Relaxed structures: Pm-3m CuAu3(110) on P-3m1 CaMg2N2(10-11)

5 cells of CuAu3(110) on 5 of CaMg2N2(10-11), with [1-1-1] along [2-1-1-3]; the film is strained by +4.6% and +0.8% in the plane and −2.2% along its normal. The learned potential PET-MAD placed the film on the substrate, for up to three pairs of terminations. DFT then relaxed up to 6 Å on each side of the interface, with the rest of the substrate held and the rest of the film rigid, and the same atoms of each slab alone.

The interface (75 Au, 35 Ca, 25 Cu, 70 Mg and 70 N atoms), relaxed in r2SCAN+rVV10:
275
Lattice="1.7616 6.768 0 -15.8542 6.768 0 0 0 44.8" pbc="T T F"
Mg -3.527 2.345 6.56
Mg -0.004 2.345 6.56
Mg -12.335 9.113 6.56
Mg -8.811 9.113 6.56
Mg -5.288 9.113 6.56
N -5.287 3.3 7.096
N -1.764 3.3 7.096
N -14.095 10.068 7.096
N -10.572 10.068 7.096
N -7.049 10.068 7.096
Ca -10.565 5.347 7.199
Ca -7.042 5.347 7.199
Ca -3.519 5.347 7.199
Ca 0.004 5.347 7.199
Ca -12.327 12.115 7.199
N -0.003 0.382 7.531
N -12.334 7.15 7.531
N -8.811 7.15 7.531
N -5.288 7.15 7.531
N -1.764 7.15 7.531
Mg -1.765 1.321 8.19
Mg -14.096 8.089 8.19
Mg -10.573 8.089 8.19
Mg -7.05 8.089 8.19
Mg -3.527 8.089 8.19
Mg -8.808 3.795 9.145
Mg -5.285 3.795 9.145
Mg -1.762 3.795 9.145
Mg -14.093 10.563 9.145
Mg -10.57 10.563 9.145
N -10.569 4.746 9.811
N -7.046 4.746 9.811
N -3.523 4.746 9.811
N 0 4.746 9.811
N -12.331 11.514 9.811
Ca -12.332 6.635 10.013
Ca -8.809 6.635 10.013
Ca -5.285 6.635 10.013
Ca -1.762 6.635 10.013
Ca -14.093 13.403 10.013
N -1.762 1.786 10.225
N -14.093 8.554 10.225
N -10.57 8.554 10.225
N -7.046 8.554 10.225
N -3.523 8.554 10.225
Mg -3.524 2.745 10.844
Mg 0 2.745 10.844
Mg -12.331 9.514 10.844
Mg -8.808 9.514 10.844
Mg -5.285 9.514 10.844
Mg -10.569 5.176 11.891
Mg -7.046 5.176 11.891
Mg -3.523 5.176 11.891
Mg 0 5.176 11.891
Mg -12.331 11.944 11.891
N -12.331 6.133 12.547
N -8.808 6.133 12.547
N -5.285 6.132 12.547
N -1.762 6.132 12.547
N -14.093 12.9 12.547
Ca -1.762 1.266 12.726
Ca -14.093 8.034 12.726
Ca -10.569 8.034 12.726
Ca -7.046 8.034 12.726
Ca -3.523 8.034 12.726
N -7.046 3.167 12.905
N -3.523 3.167 12.905
N 0 3.167 12.905
N -12.331 9.935 12.905
N -8.808 9.935 12.905
Mg -8.808 4.124 13.561
Mg -5.285 4.124 13.561
Mg -1.762 4.124 13.561
Mg -14.093 10.892 13.561
Mg -10.569 10.892 13.561
Mg -12.331 6.551 14.614
Mg -8.808 6.551 14.614
Mg -5.285 6.551 14.614
Mg -1.762 6.551 14.614
Mg -14.093 13.319 14.614
N -14.093 7.508 15.27
N -10.569 7.508 15.27
N -7.046 7.508 15.27
N -3.523 7.508 15.27
N 0 7.508 15.27
Ca -3.523 2.642 15.449
Ca 0 2.641 15.449
Ca -12.331 9.409 15.449
Ca -8.808 9.409 15.449
Ca -5.285 9.409 15.449
N -8.808 4.543 15.628
N -5.285 4.543 15.628
N -1.762 4.543 15.628
N -14.093 11.311 15.628
N -10.569 11.311 15.628
Mg -10.569 5.5 16.285
Mg -7.046 5.5 16.285
Mg -3.523 5.5 16.285
Mg 0 5.5 16.285
Mg -12.331 12.268 16.285
Mg -1.762 1.159 17.338
Mg -14.093 7.927 17.338
Mg -10.569 7.927 17.338
Mg -7.046 7.927 17.338
Mg -3.523 7.927 17.338
N -3.523 2.115 17.994
N 0 2.115 17.994
N -12.331 8.883 17.994
N -8.808 8.883 17.994
N -5.285 8.883 17.994
Ca -8.808 4.017 18.173
Ca -5.285 4.017 18.173
Ca -1.762 4.017 18.173
Ca -14.093 10.785 18.173
Ca -10.569 10.785 18.173
N -10.569 5.918 18.352
N -7.046 5.918 18.352
N -3.523 5.918 18.352
N 0 5.918 18.352
N -12.331 12.686 18.352
Mg 0 0.107 19.008
Mg -12.331 6.875 19.008
Mg -8.808 6.875 19.008
Mg -5.285 6.875 19.008
Mg -1.762 6.875 19.008
Mg -8.788 9.306 20.032
Mg -3.518 2.525 20.107
Mg -0.028 2.534 20.09
Mg -12.358 9.313 20.052
Mg -5.248 9.297 20.068
N -10.564 10.231 20.623
N -7.008 10.249 20.66
N -14.126 10.273 20.713
N -5.276 3.506 20.764
N -1.787 3.502 20.79
Ca -10.56 5.394 20.83
Ca -7.029 5.408 20.868
Ca -3.535 5.422 20.908
Ca -0.016 5.405 20.943
Ca -12.364 12.196 20.881
N -0.001 0.536 21.092
N -12.338 7.309 21.07
N -8.787 7.282 21.057
N -5.274 7.272 21.093
N -1.762 7.274 21.114
Mg -10.558 8.239 21.655
Mg -7.043 8.238 21.698
Mg -1.748 1.423 21.823
Mg -3.516 8.218 21.805
Mg -14.099 8.256 21.756
Mg -10.557 10.706 22.626
Mg -8.799 3.938 22.685
Mg -5.323 3.92 22.838
Mg -1.891 3.925 22.846
Mg -14.093 10.726 22.778
N -10.557 4.922 23.172
N -12.3 11.678 23.25
N -7.088 4.913 23.445
N -3.593 4.929 23.51
N -0.045 4.881 23.478
Ca -12.211 6.655 23.577
Ca -8.865 6.715 23.592
Ca -5.356 6.767 23.732
N -10.532 8.769 23.678
N -7.074 8.801 23.695
N -1.879 1.983 23.846
N -3.612 8.741 23.827
N -14.106 8.815 23.789
Ca -15.559 6.674 23.939
Ca -1.71 6.69 23.873
Mg -0.102 2.926 24.409
Mg -12.225 9.83 24.439
Mg -8.797 9.923 24.4
Mg -5.359 9.705 24.538
Mg -3.688 2.8 24.677
Au -3.637 5.203 25.734
Au -7.37 5.259 25.84
Au -10.233 8.061 25.823
Au 0.486 5.115 25.916
Au -7.283 8.079 25.857
Au -1.83 1.376 26.059
Au -14.136 9.299 26.178
Au -12.85 6.876 26.29
Au -10.48 11.053 26.317
Au -4.335 7.96 26.353
Au -7.759 10.538 26.969
Au -15.422 7.106 27.328
Cu -12.884 11.39 27.327
Au -1.655 6.163 27.37
Cu -4.009 1.966 27.548
Cu -0.606 3.272 27.49
Cu -10.553 6.118 27.532
Au -5.424 4.226 27.589
Cu -6.279 6.797 27.728
Au -11.725 8.997 27.87
Au -8.829 7.969 28.366
Au -2.88 4.018 28.641
Au -5.484 9.267 28.639
Au -8.04 5.229 28.734
Au -1.846 1.258 28.826
Au 0.729 5.269 28.753
Au -3.977 6.633 28.837
Au -13.001 6.63 28.923
Au -14.262 9.299 28.871
Au -9.76 10.626 28.927
Au -12.606 11.331 30.124
Au -4.559 2.078 30.184
Cu -5.622 4.708 30.222
Au -10.452 6.104 30.19
Cu -1.653 6.059 30.201
Cu -15.419 7.235 30.2
Cu -7.564 10.001 30.21
Au -0.692 3.37 30.277
Au -6.683 7.364 30.252
Cu -11.495 8.708 30.364
Au -2.068 1.307 31.549
Au -3.124 4.014 31.549
Au -8.057 5.368 31.549
Au 0.751 5.368 31.549
Au -12.989 6.722 31.549
Au -4.181 6.722 31.549
Au -9.114 8.075 31.549
Au -14.046 9.429 31.549
Au -5.238 9.429 31.549
Au -10.171 10.782 31.549
Cu -4.534 1.984 32.931
Cu -0.658 3.338 32.931
Au -5.591 4.691 32.931
Cu -10.523 6.045 32.931
Au -1.715 6.045 32.931
Au -15.455 7.398 32.931
Cu -6.648 7.398 32.931
Au -11.58 8.752 32.931
Au -7.705 10.106 32.931
Cu -12.637 11.459 32.931
Au -2.066 1.29 34.333
Au -3.128 4.033 34.332
Au -8.056 5.351 34.333
Au 0.747 5.386 34.332
Au -12.993 6.74 34.332
Au -4.18 6.704 34.333
Au -9.118 8.094 34.332
Au -14.045 9.412 34.333
Au -5.242 9.447 34.332
Au -10.17 10.765 34.333
Au -4.535 1.987 35.587
Au -0.66 3.34 35.587
Cu -5.6 4.695 35.613
Au -10.524 6.047 35.587
Cu -1.725 6.049 35.613
Cu -15.465 7.403 35.613
Au -6.649 7.401 35.587
Cu -11.59 8.756 35.613
Cu -7.714 10.11 35.613
Au -12.638 11.462 35.587
Au -2.074 1.362 37.221
Au -3.117 3.968 37.22
Au 0.758 5.321 37.22
Au -8.063 5.423 37.221
Au -12.982 6.675 37.22
Au -4.188 6.776 37.221
Au -9.106 8.028 37.22
Au -5.231 9.382 37.22
Au -14.052 9.484 37.221
Au -10.177 10.837 37.221
Cu -4.533 1.99 38.147
Cu -0.658 3.343 38.147
Cu -10.523 6.051 38.147
Cu -6.647 7.404 38.147
Cu -12.637 11.465 38.147
Au -5.591 4.694 38.216
Au -1.716 6.048 38.216
Au -15.456 7.402 38.216
Au -11.581 8.755 38.216
Au -7.705 10.109 38.216

The strained slab of Pm-3m CuAu3(110) alone (75 Au and 25 Cu atoms), relaxed in r2SCAN+rVV10:
100
Lattice="1.7616 6.768 0 -15.8542 6.768 0 0 0 25.6" pbc="T T F"
Au -2.069 1.395 6.761
Au -3.095 3.935 6.757
Au 0.79 5.288 6.757
Au -8.068 5.46 6.762
Au -12.948 6.628 6.76
Au -4.178 6.801 6.758
Au -9.085 8.001 6.755
Au -5.193 9.343 6.758
Au -14.052 9.514 6.76
Au -10.163 10.855 6.757
Cu -4.513 1.982 7.987
Cu -0.641 3.341 7.985
Au -5.576 4.694 8.01
Cu -10.506 6.045 7.984
Au -1.692 6.041 8.009
Au -15.434 7.396 8.008
Cu -6.629 7.399 7.983
Au -11.566 8.75 8.011
Au -7.677 10.098 8.011
Cu -12.615 11.454 7.986
Au -2.043 1.279 9.473
Au -3.1 4.026 9.471
Au -8.034 5.34 9.473
Au 0.777 5.381 9.471
Au -12.966 6.734 9.472
Au -4.156 6.694 9.472
Au -9.09 8.086 9.47
Au -14.025 9.401 9.472
Au -5.211 9.441 9.472
Au -10.146 10.755 9.471
Au -4.508 1.976 10.813
Au -0.633 3.329 10.813
Cu -5.566 4.684 10.811
Au -10.498 6.036 10.813
Cu -1.69 6.036 10.811
Cu -15.429 7.388 10.811
Au -6.622 7.39 10.812
Cu -11.556 8.745 10.811
Cu -7.68 10.095 10.811
Au -12.611 11.449 10.813
Au -2.04 1.296 12.194
Au -3.097 4.004 12.194
Au -8.029 5.357 12.194
Au 0.779 5.357 12.194
Au -12.962 6.711 12.194
Au -4.154 6.711 12.194
Au -9.086 8.064 12.194
Au -14.019 9.418 12.194
Au -5.211 9.418 12.194
Au -10.143 10.772 12.194
Cu -4.506 1.973 13.577
Cu -0.631 3.327 13.577
Au -5.563 4.68 13.577
Cu -10.495 6.034 13.577
Au -1.688 6.034 13.577
Au -15.428 7.388 13.577
Cu -6.62 7.388 13.577
Au -11.552 8.741 13.577
Au -7.677 10.095 13.577
Cu -12.609 11.448 13.577
Au -2.039 1.279 14.978
Au -3.101 4.022 14.977
Au -8.028 5.34 14.978
Au 0.775 5.376 14.977
Au -12.966 6.729 14.977
Au -4.153 6.693 14.978
Au -9.09 8.083 14.977
Au -14.018 9.401 14.978
Au -5.215 9.437 14.977
Au -10.142 10.754 14.978
Au -4.507 1.976 16.232
Au -0.632 3.329 16.232
Au -10.497 6.037 16.232
Au -6.621 7.39 16.232
Au -12.611 11.451 16.232
Cu -5.573 4.685 16.259
Cu -1.697 6.038 16.259
Cu -15.437 7.392 16.259
Cu -11.562 8.745 16.259
Cu -7.687 10.099 16.259
Au -2.046 1.351 17.867
Au -3.089 3.957 17.865
Au 0.786 5.31 17.865
Au -8.035 5.412 17.867
Au -12.954 6.664 17.865
Au -4.16 6.766 17.867
Au -9.079 8.018 17.865
Au -5.203 9.371 17.865
Au -14.025 9.473 17.867
Au -10.149 10.826 17.867
Cu -4.506 1.979 18.792
Cu -0.63 3.333 18.792
Cu -10.495 6.04 18.792
Cu -6.62 7.393 18.792
Cu -12.609 11.454 18.792
Au -5.564 4.684 18.861
Au -1.688 6.037 18.861
Au -15.428 7.391 18.861
Au -11.553 8.744 18.861
Au -7.678 10.098 18.861
